Relaxed structures from a DFT study of an adlayer of OH on Ir(111)

They can include metastable forms and reference structures, such as a clean host or a free molecule. Learned potentials proposed many of the starting structures, and made any amorphous part.

A slab (H6Ir96O6), relaxed in rev-vdW-DF2 with the first 64 atoms held:
108
Lattice="10.9144 0 0 -5.4572 9.4522 0 0 0 27.5" pbc="T T F"
Ir 1.364 0.788 6
Ir 4.093 0.788 6
Ir 6.822 0.788 6
Ir 9.55 0.788 6
Ir 0 3.151 6
Ir 2.729 3.151 6
Ir 5.457 3.151 6
Ir 8.186 3.151 6
Ir -1.364 5.514 6
Ir 1.364 5.514 6
Ir 4.093 5.514 6
Ir 6.822 5.514 6
Ir -2.729 7.877 6
Ir 0 7.877 6
Ir 2.729 7.877 6
Ir 5.457 7.877 6
Ir 0 0 8.228
Ir 2.729 0 8.228
Ir 5.457 0 8.228
Ir 8.186 0 8.228
Ir -1.364 2.363 8.228
Ir 1.364 2.363 8.228
Ir 4.093 2.363 8.228
Ir 6.822 2.363 8.228
Ir -2.729 4.726 8.228
Ir 0 4.726 8.228
Ir 2.729 4.726 8.228
Ir 5.457 4.726 8.228
Ir -4.093 7.089 8.228
Ir -1.364 7.089 8.228
Ir 1.364 7.089 8.228
Ir 4.093 7.089 8.228
Ir 0 1.575 10.456
Ir 2.729 1.575 10.456
Ir 5.457 1.575 10.456
Ir 8.186 1.575 10.456
Ir -1.364 3.938 10.456
Ir 1.364 3.938 10.456
Ir 4.093 3.938 10.456
Ir 6.822 3.938 10.456
Ir -2.729 6.301 10.456
Ir 0 6.301 10.456
Ir 2.729 6.301 10.456
Ir 5.457 6.301 10.456
Ir -4.093 8.665 10.456
Ir -1.364 8.665 10.456
Ir 1.364 8.665 10.456
Ir 4.093 8.665 10.456
Ir 1.364 0.788 12.684
Ir 4.093 0.788 12.684
Ir 6.822 0.788 12.684
Ir 9.55 0.788 12.684
Ir 0 3.151 12.684
Ir 2.729 3.151 12.684
Ir 5.457 3.151 12.684
Ir 8.186 3.151 12.684
Ir -1.364 5.514 12.684
Ir 1.364 5.514 12.684
Ir 4.093 5.514 12.684
Ir 6.822 5.514 12.684
Ir -2.729 7.877 12.684
Ir 0 7.877 12.684
Ir 2.729 7.877 12.684
Ir 5.457 7.877 12.684
Ir 1.345 2.337 14.907
Ir 4.094 2.342 14.885
Ir 6.844 2.336 14.906
Ir 9.551 2.353 14.868
Ir -2.724 4.742 14.877
Ir 0.006 4.732 14.875
Ir 2.736 4.722 14.871
Ir 5.461 4.726 14.883
Ir -4.091 7.107 14.907
Ir 1.37 7.109 14.928
Ir 4.119 7.087 14.941
Ir -2.728 9.437 14.946
Ir 0.002 9.424 14.938
Ir 5.456 9.449 14.949
Ir -1.379 7.099 14.956
Ir 2.738 9.432 14.958
Ir 6.825 3.872 17.03
Ir -1.352 3.987 17.033
Ir -0.013 1.643 17.13
Ir 2.73 1.619 17.066
Ir 5.46 1.598 17.062
Ir 8.209 1.619 17.121
Ir 1.381 3.938 17.067
Ir 4.094 3.91 17.067
Ir 0.02 6.248 17.064
Ir 2.747 6.223 17.061
Ir 5.484 6.238 17.125
Ir -2.74 6.271 17.122
Ir 1.362 8.63 17.146
Ir 4.09 8.578 17.119
Ir -4.09 8.706 17.127
Ir -1.358 8.653 17.151
O 9.547 1.707 18.743
O 6.838 6.088 18.743
H 9.542 0.748 19.138
O 1.411 8.602 19.117
O -1.296 8.703 19.126
O 4.098 8.692 19.148
H 6.84 7.048 19.151
O -4.068 8.554 19.166
H 3.18 8.48 19.464
H 0.48 8.618 19.46
H -2.217 8.749 19.481
H -4.977 8.752 19.5

A slab (H6Ir96O6), relaxed in rev-vdW-DF2 with the first 64 atoms held:
108
Lattice="10.9144 0 0 -5.4572 9.4522 0 0 0 27.5" pbc="T T F"
Ir 1.364 0.788 6
Ir 4.093 0.788 6
Ir 6.822 0.788 6
Ir 9.55 0.788 6
Ir 0 3.151 6
Ir 2.729 3.151 6
Ir 5.457 3.151 6
Ir 8.186 3.151 6
Ir -1.364 5.514 6
Ir 1.364 5.514 6
Ir 4.093 5.514 6
Ir 6.822 5.514 6
Ir -2.729 7.877 6
Ir 0 7.877 6
Ir 2.729 7.877 6
Ir 5.457 7.877 6
Ir 0 0 8.228
Ir 2.729 0 8.228
Ir 5.457 0 8.228
Ir 8.186 0 8.228
Ir -1.364 2.363 8.228
Ir 1.364 2.363 8.228
Ir 4.093 2.363 8.228
Ir 6.822 2.363 8.228
Ir -2.729 4.726 8.228
Ir 0 4.726 8.228
Ir 2.729 4.726 8.228
Ir 5.457 4.726 8.228
Ir -4.093 7.089 8.228
Ir -1.364 7.089 8.228
Ir 1.364 7.089 8.228
Ir 4.093 7.089 8.228
Ir 0 1.575 10.456
Ir 2.729 1.575 10.456
Ir 5.457 1.575 10.456
Ir 8.186 1.575 10.456
Ir -1.364 3.938 10.456
Ir 1.364 3.938 10.456
Ir 4.093 3.938 10.456
Ir 6.822 3.938 10.456
Ir -2.729 6.301 10.456
Ir 0 6.301 10.456
Ir 2.729 6.301 10.456
Ir 5.457 6.301 10.456
Ir -4.093 8.665 10.456
Ir -1.364 8.665 10.456
Ir 1.364 8.665 10.456
Ir 4.093 8.665 10.456
Ir 1.364 0.788 12.684
Ir 4.093 0.788 12.684
Ir 6.822 0.788 12.684
Ir 9.55 0.788 12.684
Ir 0 3.151 12.684
Ir 2.729 3.151 12.684
Ir 5.457 3.151 12.684
Ir 8.186 3.151 12.684
Ir -1.364 5.514 12.684
Ir 1.364 5.514 12.684
Ir 4.093 5.514 12.684
Ir 6.822 5.514 12.684
Ir -2.729 7.877 12.684
Ir 0 7.877 12.684
Ir 2.729 7.877 12.684
Ir 5.457 7.877 12.684
Ir 1.352 2.33 14.918
Ir 4.113 2.33 14.921
Ir 6.844 2.342 14.904
Ir 9.534 2.34 14.904
Ir -2.724 4.734 14.867
Ir 0.008 4.722 14.867
Ir 2.734 4.713 14.865
Ir 5.458 4.725 14.867
Ir -4.09 7.121 14.918
Ir -1.359 7.12 14.919
Ir 1.37 7.104 14.903
Ir 4.096 7.105 14.903
Ir -2.723 9.437 14.943
Ir 8.197 0.001 14.969
Ir -5.452 9.447 14.96
Ir 0.013 9.446 14.964
Ir -1.357 4.001 17.03
Ir 6.817 4.007 17.036
Ir -0.005 1.623 17.114
Ir 2.735 1.61 17.071
Ir 5.48 1.623 17.115
Ir 1.383 3.931 17.063
Ir 4.092 3.939 17.067
Ir 0.025 6.238 17.055
Ir 2.738 6.229 17.054
Ir 5.46 6.248 17.052
Ir -2.714 6.263 17.055
Ir 1.361 8.561 17.118
Ir 4.096 8.56 17.125
Ir -4.089 8.63 17.157
Ir -1.365 8.63 17.151
Ir 8.195 1.666 17.265
O 6.704 1.677 18.783
O 9.694 1.678 18.784
O -4.021 8.614 19.13
O -1.317 8.578 19.12
H 6.738 0.712 19.159
H 9.663 0.718 19.165
O 1.372 8.641 19.15
O 4.124 8.639 19.156
H 0.46 8.395 19.457
H 3.223 8.391 19.48
H -2.25 8.536 19.458
H 5.987 8.45 19.484

A slab (H6Ir96O6), relaxed in rev-vdW-DF2 with the first 64 atoms held:
108
Lattice="10.9144 0 0 -5.4572 9.4522 0 0 0 27.5" pbc="T T F"
Ir 1.364 0.788 6
Ir 4.093 0.788 6
Ir 6.822 0.788 6
Ir 9.55 0.788 6
Ir 0 3.151 6
Ir 2.729 3.151 6
Ir 5.457 3.151 6
Ir 8.186 3.151 6
Ir -1.364 5.514 6
Ir 1.364 5.514 6
Ir 4.093 5.514 6
Ir 6.822 5.514 6
Ir -2.729 7.877 6
Ir 0 7.877 6
Ir 2.729 7.877 6
Ir 5.457 7.877 6
Ir 0 0 8.228
Ir 2.729 0 8.228
Ir 5.457 0 8.228
Ir 8.186 0 8.228
Ir -1.364 2.363 8.228
Ir 1.364 2.363 8.228
Ir 4.093 2.363 8.228
Ir 6.822 2.363 8.228
Ir -2.729 4.726 8.228
Ir 0 4.726 8.228
Ir 2.729 4.726 8.228
Ir 5.457 4.726 8.228
Ir -4.093 7.089 8.228
Ir -1.364 7.089 8.228
Ir 1.364 7.089 8.228
Ir 4.093 7.089 8.228
Ir 0 1.575 10.456
Ir 2.729 1.575 10.456
Ir 5.457 1.575 10.456
Ir 8.186 1.575 10.456
Ir -1.364 3.938 10.456
Ir 1.364 3.938 10.456
Ir 4.093 3.938 10.456
Ir 6.822 3.938 10.456
Ir -2.729 6.301 10.456
Ir 0 6.301 10.456
Ir 2.729 6.301 10.456
Ir 5.457 6.301 10.456
Ir -4.093 8.665 10.456
Ir -1.364 8.665 10.456
Ir 1.364 8.665 10.456
Ir 4.093 8.665 10.456
Ir 1.364 0.788 12.684
Ir 4.093 0.788 12.684
Ir 6.822 0.788 12.684
Ir 9.55 0.788 12.684
Ir 0 3.151 12.684
Ir 2.729 3.151 12.684
Ir 5.457 3.151 12.684
Ir 8.186 3.151 12.684
Ir -1.364 5.514 12.684
Ir 1.364 5.514 12.684
Ir 4.093 5.514 12.684
Ir 6.822 5.514 12.684
Ir -2.729 7.877 12.684
Ir 0 7.877 12.684
Ir 2.729 7.877 12.684
Ir 5.457 7.877 12.684
Ir -1.353 2.349 14.869
Ir 1.364 2.324 14.943
Ir 4.072 2.329 14.922
Ir 6.84 2.337 14.909
Ir -2.724 4.734 14.866
Ir 0.009 4.728 14.872
Ir 2.734 4.719 14.871
Ir 5.46 4.718 14.867
Ir -4.087 7.118 14.916
Ir -1.359 7.115 14.917
Ir 1.371 7.118 14.918
Ir 4.099 7.104 14.905
Ir 0.008 9.44 14.942
Ir -5.445 9.448 14.961
Ir -2.723 9.449 14.977
Ir 2.738 9.447 14.961
Ir -1.363 3.995 17.036
Ir -0.035 1.634 17.121
Ir 2.749 1.616 17.145
Ir 5.509 1.613 17.062
Ir 8.209 1.637 17.133
Ir 4.115 3.947 17.06
Ir 6.825 3.946 17.06
Ir 1.364 3.959 17.056
Ir 2.744 6.232 17.056
Ir 5.468 6.234 17.056
Ir -2.721 6.251 17.053
Ir 0.019 6.255 17.057
Ir -1.357 8.625 17.146
Ir 4.089 8.568 17.115
Ir -4.099 8.607 17.153
Ir 1.363 8.629 17.151
O 9.563 1.683 18.751
H 9.567 0.728 19.145
O 2.932 1.694 19.073
O -4.063 8.493 19.115
O 1.408 8.582 19.122
O 4.102 8.65 19.14
O -1.333 8.709 19.154
H 3.405 0.859 19.353
H -2.173 8.302 19.479
H 3.187 8.431 19.457
H 5.926 8.405 19.454
H 0.476 8.536 19.459

A slab (H8Ir96O8), relaxed in rev-vdW-DF2 with the first 64 atoms held:
112
Lattice="10.9144 0 0 -5.4572 9.4522 0 0 0 27.5" pbc="T T F"
Ir 1.364 0.788 6
Ir 4.093 0.788 6
Ir 6.822 0.788 6
Ir 9.55 0.788 6
Ir 0 3.151 6
Ir 2.729 3.151 6
Ir 5.457 3.151 6
Ir 8.186 3.151 6
Ir -1.364 5.514 6
Ir 1.364 5.514 6
Ir 4.093 5.514 6
Ir 6.822 5.514 6
Ir -2.729 7.877 6
Ir 0 7.877 6
Ir 2.729 7.877 6
Ir 5.457 7.877 6
Ir 0 0 8.228
Ir 2.729 0 8.228
Ir 5.457 0 8.228
Ir 8.186 0 8.228
Ir -1.364 2.363 8.228
Ir 1.364 2.363 8.228
Ir 4.093 2.363 8.228
Ir 6.822 2.363 8.228
Ir -2.729 4.726 8.228
Ir 0 4.726 8.228
Ir 2.729 4.726 8.228
Ir 5.457 4.726 8.228
Ir -4.093 7.089 8.228
Ir -1.364 7.089 8.228
Ir 1.364 7.089 8.228
Ir 4.093 7.089 8.228
Ir 0 1.575 10.456
Ir 2.729 1.575 10.456
Ir 5.457 1.575 10.456
Ir 8.186 1.575 10.456
Ir -1.364 3.938 10.456
Ir 1.364 3.938 10.456
Ir 4.093 3.938 10.456
Ir 6.822 3.938 10.456
Ir -2.729 6.301 10.456
Ir 0 6.301 10.456
Ir 2.729 6.301 10.456
Ir 5.457 6.301 10.456
Ir -4.093 8.665 10.456
Ir -1.364 8.665 10.456
Ir 1.364 8.665 10.456
Ir 4.093 8.665 10.456
Ir 1.364 0.788 12.684
Ir 4.093 0.788 12.684
Ir 6.822 0.788 12.684
Ir 9.55 0.788 12.684
Ir 0 3.151 12.684
Ir 2.729 3.151 12.684
Ir 5.457 3.151 12.684
Ir 8.186 3.151 12.684
Ir -1.364 5.514 12.684
Ir 1.364 5.514 12.684
Ir 4.093 5.514 12.684
Ir 6.822 5.514 12.684
Ir -2.729 7.877 12.684
Ir 0 7.877 12.684
Ir 2.729 7.877 12.684
Ir 5.457 7.877 12.684
Ir 4.092 2.345 14.876
Ir 6.843 2.334 14.896
Ir 1.348 2.368 14.937
Ir 9.552 2.352 14.86
Ir -2.726 4.743 14.864
Ir 0.006 4.735 14.867
Ir 2.725 4.731 14.921
Ir 5.457 4.728 14.875
Ir -4.085 7.112 14.893
Ir -2.722 9.44 14.941
Ir 0.007 9.416 14.936
Ir -5.449 9.451 14.935
Ir -1.356 7.088 14.983
Ir 1.373 7.095 14.972
Ir 4.111 7.077 14.951
Ir 2.735 9.426 14.954
Ir 6.816 3.869 17.023
Ir -1.418 3.956 17.001
Ir -0.03 1.626 17.123
Ir 2.733 1.621 17.064
Ir 5.458 1.594 17.058
Ir 8.201 1.608 17.114
Ir 1.353 3.928 17.135
Ir 4.128 3.887 17.062
Ir -0.008 6.226 17.122
Ir 5.522 6.244 17.104
Ir -2.743 6.269 17.113
Ir 2.826 6.259 17.113
Ir 4.113 8.612 17.099
Ir -4.079 8.707 17.112
Ir -1.36 8.658 17.146
Ir 1.356 8.658 17.154
O 9.523 1.708 18.747
O 6.84 6.1 18.748
O 0.599 5.048 18.764
H -4.058 7.066 19.141
O -4.064 8.571 19.148
O -1.325 8.711 19.122
O 1.348 8.716 19.097
O 4.182 8.688 19.122
H 9.497 0.763 19.159
H 1.414 5.519 19.175
O 2.797 6.254 19.157
H -5 8.73 19.447
H 0.404 8.708 19.415
H 3.508 5.66 19.468
H 3.438 8.139 19.472
H -2.248 8.78 19.47

A slab (H8Ir96O8), relaxed in rev-vdW-DF2 with the first 64 atoms held:
112
Lattice="10.9144 0 0 -5.4572 9.4522 0 0 0 27.5" pbc="T T F"
Ir 1.364 0.788 6
Ir 4.093 0.788 6
Ir 6.822 0.788 6
Ir 9.55 0.788 6
Ir 0 3.151 6
Ir 2.729 3.151 6
Ir 5.457 3.151 6
Ir 8.186 3.151 6
Ir -1.364 5.514 6
Ir 1.364 5.514 6
Ir 4.093 5.514 6
Ir 6.822 5.514 6
Ir -2.729 7.877 6
Ir 0 7.877 6
Ir 2.729 7.877 6
Ir 5.457 7.877 6
Ir 0 0 8.228
Ir 2.729 0 8.228
Ir 5.457 0 8.228
Ir 8.186 0 8.228
Ir -1.364 2.363 8.228
Ir 1.364 2.363 8.228
Ir 4.093 2.363 8.228
Ir 6.822 2.363 8.228
Ir -2.729 4.726 8.228
Ir 0 4.726 8.228
Ir 2.729 4.726 8.228
Ir 5.457 4.726 8.228
Ir -4.093 7.089 8.228
Ir -1.364 7.089 8.228
Ir 1.364 7.089 8.228
Ir 4.093 7.089 8.228
Ir 0 1.575 10.456
Ir 2.729 1.575 10.456
Ir 5.457 1.575 10.456
Ir 8.186 1.575 10.456
Ir -1.364 3.938 10.456
Ir 1.364 3.938 10.456
Ir 4.093 3.938 10.456
Ir 6.822 3.938 10.456
Ir -2.729 6.301 10.456
Ir 0 6.301 10.456
Ir 2.729 6.301 10.456
Ir 5.457 6.301 10.456
Ir -4.093 8.665 10.456
Ir -1.364 8.665 10.456
Ir 1.364 8.665 10.456
Ir 4.093 8.665 10.456
Ir 1.364 0.788 12.684
Ir 4.093 0.788 12.684
Ir 6.822 0.788 12.684
Ir 9.55 0.788 12.684
Ir 0 3.151 12.684
Ir 2.729 3.151 12.684
Ir 5.457 3.151 12.684
Ir 8.186 3.151 12.684
Ir -1.364 5.514 12.684
Ir 1.364 5.514 12.684
Ir 4.093 5.514 12.684
Ir 6.822 5.514 12.684
Ir -2.729 7.877 12.684
Ir 0 7.877 12.684
Ir 2.729 7.877 12.684
Ir 5.457 7.877 12.684
Ir 10.909 0 14.943
Ir 1.369 2.312 14.941
Ir 4.097 2.341 14.87
Ir 6.826 2.317 14.946
Ir -1.361 2.373 14.914
Ir -2.722 4.73 14.871
Ir 0.008 4.718 14.865
Ir 2.734 4.723 14.855
Ir 5.463 4.72 14.87
Ir -4.094 7.106 14.885
Ir -1.372 7.079 14.942
Ir 4.115 7.092 14.931
Ir 1.346 7.095 14.959
Ir -2.723 9.441 14.961
Ir 0.004 9.429 14.957
Ir 2.733 9.429 14.957
Ir 1.434 3.916 17.034
Ir 6.819 3.88 17.023
Ir 4.098 3.972 17.026
Ir -0.011 1.626 17.137
Ir 2.759 1.613 17.139
Ir 5.449 1.605 17.13
Ir 8.211 1.615 17.136
Ir -1.346 3.989 17.065
Ir 0.041 6.223 17.108
Ir 2.751 6.237 17.057
Ir -2.804 6.297 17.058
Ir 5.472 6.252 17.112
Ir -1.367 8.579 17.12
Ir 4.087 8.583 17.113
Ir -4.1 8.693 17.128
Ir 1.359 8.622 17.158
O 6.829 6.047 18.724
O 4.118 1.687 18.758
O 9.555 1.683 18.767
O -0.781 5.147 18.799
H 9.548 0.724 19.15
H 6.825 7 19.146
O 1.431 8.554 19.135
O 4.105 8.66 19.146
H 4.131 0.733 19.155
O -4.079 8.507 19.17
O -1.333 8.657 19.153
H -0.058 4.667 19.258
H 0.517 8.423 19.483
H 3.187 8.438 19.458
H -2.244 8.468 19.484
H -4.993 8.69 19.5

A slab (H8Ir96O8), relaxed in rev-vdW-DF2 with the first 64 atoms held:
112
Lattice="10.9144 0 0 -5.4572 9.4522 0 0 0 27.5" pbc="T T F"
Ir 1.364 0.788 6
Ir 4.093 0.788 6
Ir 6.822 0.788 6
Ir 9.55 0.788 6
Ir 0 3.151 6
Ir 2.729 3.151 6
Ir 5.457 3.151 6
Ir 8.186 3.151 6
Ir -1.364 5.514 6
Ir 1.364 5.514 6
Ir 4.093 5.514 6
Ir 6.822 5.514 6
Ir -2.729 7.877 6
Ir 0 7.877 6
Ir 2.729 7.877 6
Ir 5.457 7.877 6
Ir 0 0 8.228
Ir 2.729 0 8.228
Ir 5.457 0 8.228
Ir 8.186 0 8.228
Ir -1.364 2.363 8.228
Ir 1.364 2.363 8.228
Ir 4.093 2.363 8.228
Ir 6.822 2.363 8.228
Ir -2.729 4.726 8.228
Ir 0 4.726 8.228
Ir 2.729 4.726 8.228
Ir 5.457 4.726 8.228
Ir -4.093 7.089 8.228
Ir -1.364 7.089 8.228
Ir 1.364 7.089 8.228
Ir 4.093 7.089 8.228
Ir 0 1.575 10.456
Ir 2.729 1.575 10.456
Ir 5.457 1.575 10.456
Ir 8.186 1.575 10.456
Ir -1.364 3.938 10.456
Ir 1.364 3.938 10.456
Ir 4.093 3.938 10.456
Ir 6.822 3.938 10.456
Ir -2.729 6.301 10.456
Ir 0 6.301 10.456
Ir 2.729 6.301 10.456
Ir 5.457 6.301 10.456
Ir -4.093 8.665 10.456
Ir -1.364 8.665 10.456
Ir 1.364 8.665 10.456
Ir 4.093 8.665 10.456
Ir 1.364 0.788 12.684
Ir 4.093 0.788 12.684
Ir 6.822 0.788 12.684
Ir 9.55 0.788 12.684
Ir 0 3.151 12.684
Ir 2.729 3.151 12.684
Ir 5.457 3.151 12.684
Ir 8.186 3.151 12.684
Ir -1.364 5.514 12.684
Ir 1.364 5.514 12.684
Ir 4.093 5.514 12.684
Ir 6.822 5.514 12.684
Ir -2.729 7.877 12.684
Ir 0 7.877 12.684
Ir 2.729 7.877 12.684
Ir 5.457 7.877 12.684
Ir 0.023 0.01 14.928
Ir 4.061 2.34 14.907
Ir -1.341 2.373 14.928
Ir 6.822 2.359 14.86
Ir -2.706 4.736 14.928
Ir 2.696 4.703 14.907
Ir 5.458 4.722 14.86
Ir -4.07 7.099 14.928
Ir 1.332 7.066 14.907
Ir 4.094 7.085 14.86
Ir -0.032 9.429 14.907
Ir 2.729 9.449 14.86
Ir 1.354 2.352 14.979
Ir -0.01 4.715 14.979
Ir -1.374 7.078 14.979
Ir -2.739 9.441 14.979
Ir 8.15 1.55 17.047
Ir 5.512 1.596 17.046
Ir 6.786 3.913 17.047
Ir 4.147 3.959 17.046
Ir 2.783 6.322 17.046
Ir 5.422 6.276 17.047
Ir 4.058 8.639 17.046
Ir 1.419 8.685 17.046
Ir -0.021 1.543 17.134
Ir 2.785 1.61 17.14
Ir -1.385 3.906 17.135
Ir 1.421 3.973 17.14
Ir -2.749 6.269 17.134
Ir 0.056 6.336 17.14
Ir -4.114 8.632 17.134
Ir -1.308 8.699 17.14
O -0.114 1.505 19.089
O 2.857 1.622 19.099
O -1.478 3.868 19.089
O 1.492 3.986 19.1
O -2.843 6.232 19.089
O 0.127 6.349 19.099
O -4.207 8.595 19.088
O -1.237 8.712 19.099
H 3.762 0.072 19.439
H 0.412 0.735 19.432
H 2.398 2.434 19.44
H -0.95 3.1 19.433
H 1.034 4.799 19.439
H -2.313 5.465 19.433
H -0.331 7.162 19.439
H -3.679 7.826 19.432

A slab (H8Ir96O8), relaxed in rev-vdW-DF2 with the first 64 atoms held:
112
Lattice="10.9144 0 0 -5.4572 9.4522 0 0 0 27.5" pbc="T T F"
Ir 1.364 0.788 6
Ir 4.093 0.788 6
Ir 6.822 0.788 6
Ir 9.55 0.788 6
Ir 0 3.151 6
Ir 2.729 3.151 6
Ir 5.457 3.151 6
Ir 8.186 3.151 6
Ir -1.364 5.514 6
Ir 1.364 5.514 6
Ir 4.093 5.514 6
Ir 6.822 5.514 6
Ir -2.729 7.877 6
Ir 0 7.877 6
Ir 2.729 7.877 6
Ir 5.457 7.877 6
Ir 0 0 8.228
Ir 2.729 0 8.228
Ir 5.457 0 8.228
Ir 8.186 0 8.228
Ir -1.364 2.363 8.228
Ir 1.364 2.363 8.228
Ir 4.093 2.363 8.228
Ir 6.822 2.363 8.228
Ir -2.729 4.726 8.228
Ir 0 4.726 8.228
Ir 2.729 4.726 8.228
Ir 5.457 4.726 8.228
Ir -4.093 7.089 8.228
Ir -1.364 7.089 8.228
Ir 1.364 7.089 8.228
Ir 4.093 7.089 8.228
Ir 0 1.575 10.456
Ir 2.729 1.575 10.456
Ir 5.457 1.575 10.456
Ir 8.186 1.575 10.456
Ir -1.364 3.938 10.456
Ir 1.364 3.938 10.456
Ir 4.093 3.938 10.456
Ir 6.822 3.938 10.456
Ir -2.729 6.301 10.456
Ir 0 6.301 10.456
Ir 2.729 6.301 10.456
Ir 5.457 6.301 10.456
Ir -4.093 8.665 10.456
Ir -1.364 8.665 10.456
Ir 1.364 8.665 10.456
Ir 4.093 8.665 10.456
Ir 1.364 0.788 12.684
Ir 4.093 0.788 12.684
Ir 6.822 0.788 12.684
Ir 9.55 0.788 12.684
Ir 0 3.151 12.684
Ir 2.729 3.151 12.684
Ir 5.457 3.151 12.684
Ir 8.186 3.151 12.684
Ir -1.364 5.514 12.684
Ir 1.364 5.514 12.684
Ir 4.093 5.514 12.684
Ir 6.822 5.514 12.684
Ir -2.729 7.877 12.684
Ir 0 7.877 12.684
Ir 2.729 7.877 12.684
Ir 5.457 7.877 12.684
Ir 0.02 0.007 14.926
Ir 8.184 0.012 14.939
Ir -1.349 2.336 14.94
Ir 6.825 2.34 14.939
Ir 4.102 2.366 14.89
Ir 0.023 4.719 14.925
Ir 2.718 4.707 14.923
Ir 5.447 4.714 14.895
Ir 8.188 4.708 14.869
Ir -4.088 7.103 14.894
Ir -1.339 7.076 14.913
Ir 1.36 7.086 14.93
Ir 4.095 7.091 14.87
Ir -2.741 9.438 14.919
Ir 0.027 9.446 14.916
Ir 1.373 2.356 14.957
Ir 2.784 6.322 17.047
Ir -1.368 8.606 17.031
Ir 0.002 1.581 17.12
Ir 2.791 1.563 17.081
Ir 5.437 1.593 17.107
Ir 1.376 3.949 17.116
Ir -1.412 3.962 17.05
Ir 4.121 3.996 17.133
Ir 6.84 3.96 17.055
Ir -2.74 6.27 17.056
Ir 5.473 6.301 17.05
Ir 4.112 8.611 17.053
Ir 1.371 8.655 17.128
Ir 8.179 1.572 17.156
Ir -0.02 6.297 17.155
Ir -4.077 8.64 17.168
O 4.12 1.388 18.716
O 8.241 1.445 19.125
O 0.017 1.607 19.128
H 4.106 2.376 19.138
O 4.035 3.811 19.145
O 1.352 3.958 19.124
O 0.108 6.264 19.135
O 1.346 8.641 19.093
O -4.076 8.718 19.106
H 0.926 0.116 19.371
H 9.203 1.518 19.391
H 0.473 2.458 19.391
H 3.08 3.99 19.388
H 0.894 4.821 19.378
H 0.538 7.113 19.428
H 1.862 9.437 19.411

A slab (H10Ir96O10), relaxed in rev-vdW-DF2 with the first 64 atoms held:
116
Lattice="10.9144 0 0 -5.4572 9.4522 0 0 0 27.5" pbc="T T F"
Ir 1.364 0.788 6
Ir 4.093 0.788 6
Ir 6.822 0.788 6
Ir 9.55 0.788 6
Ir 0 3.151 6
Ir 2.729 3.151 6
Ir 5.457 3.151 6
Ir 8.186 3.151 6
Ir -1.364 5.514 6
Ir 1.364 5.514 6
Ir 4.093 5.514 6
Ir 6.822 5.514 6
Ir -2.729 7.877 6
Ir 0 7.877 6
Ir 2.729 7.877 6
Ir 5.457 7.877 6
Ir 0 0 8.228
Ir 2.729 0 8.228
Ir 5.457 0 8.228
Ir 8.186 0 8.228
Ir -1.364 2.363 8.228
Ir 1.364 2.363 8.228
Ir 4.093 2.363 8.228
Ir 6.822 2.363 8.228
Ir -2.729 4.726 8.228
Ir 0 4.726 8.228
Ir 2.729 4.726 8.228
Ir 5.457 4.726 8.228
Ir -4.093 7.089 8.228
Ir -1.364 7.089 8.228
Ir 1.364 7.089 8.228
Ir 4.093 7.089 8.228
Ir 0 1.575 10.456
Ir 2.729 1.575 10.456
Ir 5.457 1.575 10.456
Ir 8.186 1.575 10.456
Ir -1.364 3.938 10.456
Ir 1.364 3.938 10.456
Ir 4.093 3.938 10.456
Ir 6.822 3.938 10.456
Ir -2.729 6.301 10.456
Ir 0 6.301 10.456
Ir 2.729 6.301 10.456
Ir 5.457 6.301 10.456
Ir -4.093 8.665 10.456
Ir -1.364 8.665 10.456
Ir 1.364 8.665 10.456
Ir 4.093 8.665 10.456
Ir 1.364 0.788 12.684
Ir 4.093 0.788 12.684
Ir 6.822 0.788 12.684
Ir 9.55 0.788 12.684
Ir 0 3.151 12.684
Ir 2.729 3.151 12.684
Ir 5.457 3.151 12.684
Ir 8.186 3.151 12.684
Ir -1.364 5.514 12.684
Ir 1.364 5.514 12.684
Ir 4.093 5.514 12.684
Ir 6.822 5.514 12.684
Ir -2.729 7.877 12.684
Ir 0 7.877 12.684
Ir 2.729 7.877 12.684
Ir 5.457 7.877 12.684
Ir 0.012 0.006 14.909
Ir 6.825 2.332 14.931
Ir 9.564 2.335 14.935
Ir 4.099 2.37 14.887
Ir 0.025 4.717 14.928
Ir 5.446 4.718 14.897
Ir 8.19 4.712 14.867
Ir -4.094 7.099 14.879
Ir -1.36 7.054 14.939
Ir 4.09 7.063 14.936
Ir -2.732 9.448 14.901
Ir 0.02 9.428 14.907
Ir 2.724 9.447 14.933
Ir 1.377 2.362 14.958
Ir 2.72 4.718 14.957
Ir 1.37 7.07 14.963
Ir -1.407 3.945 17.048
Ir 6.854 3.889 17.021
Ir -1.364 8.62 17.022
Ir 4.127 8.65 17.038
Ir -0.002 1.581 17.124
Ir 2.797 1.577 17.086
Ir 5.435 1.58 17.113
Ir 1.358 3.94 17.132
Ir 4.146 3.975 17.103
Ir -2.755 6.288 17.123
Ir 2.787 6.311 17.127
Ir 5.52 6.323 17.082
Ir -4.068 8.712 17.094
Ir 1.36 8.667 17.13
Ir 8.18 1.556 17.156
Ir -0.056 6.293 17.154
O 4.101 1.418 18.75
O 6.814 6.159 18.755
O 8.231 1.45 19.133
O 0.011 1.568 19.133
O 1.25 3.917 19.101
O 4.218 3.908 19.087
O -0.058 6.25 19.135
O 2.893 6.353 19.08
O 1.434 8.594 19.126
O -4.037 8.688 19.081
H 4.093 2.355 19.178
H 6.802 7.078 19.192
H 0.922 0.037 19.402
H 9.196 1.509 19.394
H 0.45 2.433 19.395
H 0.836 4.788 19.377
H 2.453 7.204 19.371
H 1.87 9.447 19.42
H 3.605 4.591 19.453
H 0.304 7.111 19.46
